Relaxed crystal structures

Sr4Cu2Fe2O9 (C2/m), relaxed in r2SCAN+rVV10:
{"group": "C2/m", "cell": {"a": 9.207, "b": 5.518, "c": 9.027, "beta": 105.48}, "sites": [["O", "2a", 0, 0, 0], ["O", "4e", 0.25, 0.25, 0], ["O", "4f", 0.25, 0.25, 0.5], ["O", "8j", 0.9844, 0.2538, 0.2626], ["Fe", "4i", 0.8776, 0, 0.1238], ["Cu", "4i", 0.6178, 0, 0.3828], ["Sr", "2b", 0, 0.5, 0], ["Sr", "2c", 0, 0, 0.5], ["Sr", "4i", 0.2403, 0, 0.252]]}

Sr4Cu2Fe2O9 (P4/mmm), relaxed in r2SCAN+rVV10:
{"group": "P4/mmm", "cell": {"a": 5.523, "c": 7.23}, "sites": [["O", "1a", 0, 0, 0], ["Fe", "2g", 0, 0, 0.2477], ["Cu", "2h", 0.5, 0.5, 0.271], ["O", "8r", 0.2504, 0.2504, 0.2674], ["Sr", "2f", 0, 0.5, 0], ["Sr", "2e", 0, 0.5, 0.5]]}

Ba2CuO2(OH)2 (C2/c), relaxed in r2SCAN+rVV10:
{"group": "C2/c", "cell": {"a": 15.998, "b": 5.489, "c": 5.508, "beta": 96.57}, "sites": [["Cu", "4e", 0, 0.2511, 0.25], ["O", "4a", 0, 0, 0], ["O", "4b", 0, 0.5, 0], ["Ba", "8f", 0.118, 0.7524, 0.2892], ["O", "8f", 0.1798, 0.2456, 0.2908], ["H", "8f", 0.226, 0.3381, 0.3727]]}

La2Cu2O5 (C2/c), relaxed in r2SCAN+rVV10:
{"group": "C2/c", "cell": {"a": 9.5, "b": 5.455, "c": 10.481, "beta": 123.44}, "sites": [["Cu", "8f", 0.7502, 0.9865, 0.8799], ["O", "4a", 0, 0, 0], ["O", "4e", 0, 0.5104, 0.25], ["O", "4d", 0.25, 0.25, 0.5], ["O", "8f", 0.7456, 0.6775, 0.8006], ["La", "4b", 0, 0.5, 0], ["La", "4e", 0, 0.0316, 0.25]]}

Cu2Ni6O7(OH)2 (C2/m), relaxed in r2SCAN+rVV10:
{"group": "C2/m", "cell": {"a": 5.282, "b": 2.897, "c": 21.568, "beta": 89.43}, "sites": [["O", "2a", 0, 0, 0], ["Ni", "4i", 0.3285, 0, 0.0549], ["O", "4i", 0.6438, 0, 0.1075], ["Cu", "4i", 0.0908, 0, 0.169], ["O", "4i", 0.5377, 0, 0.2304], ["Ni", "4i", 0.8532, 0, 0.283], ["O", "4i", 0.1812, 0, 0.338], ["Ni", "4i", 0.5105, 0, 0.3934], ["O", "4i", 0.836, 0, 0.442], ["H", "4i", 0.8388, 0, 0.4867]]}

CuNi4O5 (C2/m), relaxed in r2SCAN+rVV10:
{"group": "C2/m", "cell": {"a": 5.176, "b": 2.89, "c": 24.195, "beta": 90.5}, "sites": [["O", "2a", 0, 0, 0], ["Cu", "4i", 0.4007, 0, 0.0522], ["O", "4i", 0.8454, 0, 0.107], ["Ni", "4i", 0.1664, 0, 0.1543], ["O", "4i", 0.4988, 0, 0.2039], ["Ni", "4i", 0.8328, 0, 0.2532], ["O", "4i", 0.1661, 0, 0.3026], ["Ni", "4i", 0.4996, 0, 0.3519], ["O", "4i", 0.8331, 0, 0.4013], ["Ni", "4i", 0.1665, 0, 0.4506], ["O", "2d", 0, 0.5, 0.5]]}

Cu2Ni6O7(OH)2 (C2/m), relaxed in r2SCAN+rVV10:
{"group": "C2/m", "cell": {"a": 5.199, "b": 2.893, "c": 22.244, "beta": 84.34}, "sites": [["O", "2a", 0, 0, 0], ["Ni", "4i", 0.3087, 0, 0.0538], ["O", "4i", 0.6174, 0, 0.1076], ["Ni", "4i", 0.9259, 0, 0.1614], ["O", "4i", 0.2351, 0, 0.2152], ["Ni", "4i", 0.5425, 0, 0.2692], ["O", "4i", 0.8394, 0, 0.321], ["Cu", "4i", 0.2764, 0, 0.3819], ["O", "4i", 0.7096, 0, 0.4393], ["H", "4i", 0.8472, 0, 0.4658]]}

CuNi3O4 (C2/m), relaxed in r2SCAN:
{"group": "C2/m", "cell": {"a": 5.243, "b": 2.877, "c": 19.612, "beta": 93.95}, "sites": [["O", "2a", 0, 0, 0], ["Ni", "4i", 0.3463, 0, 0.0614], ["O", "4i", 0.6788, 0, 0.1202], ["Cu", "4i", 0.1533, 0, 0.1888], ["O", "4i", 0.6277, 0, 0.2575], ["Ni", "4i", 0.9604, 0, 0.3162], ["O", "4i", 0.3062, 0, 0.3777], ["Ni", "4i", 0.6534, 0, 0.4388], ["O", "2c", 0, 0, 0.5]]}
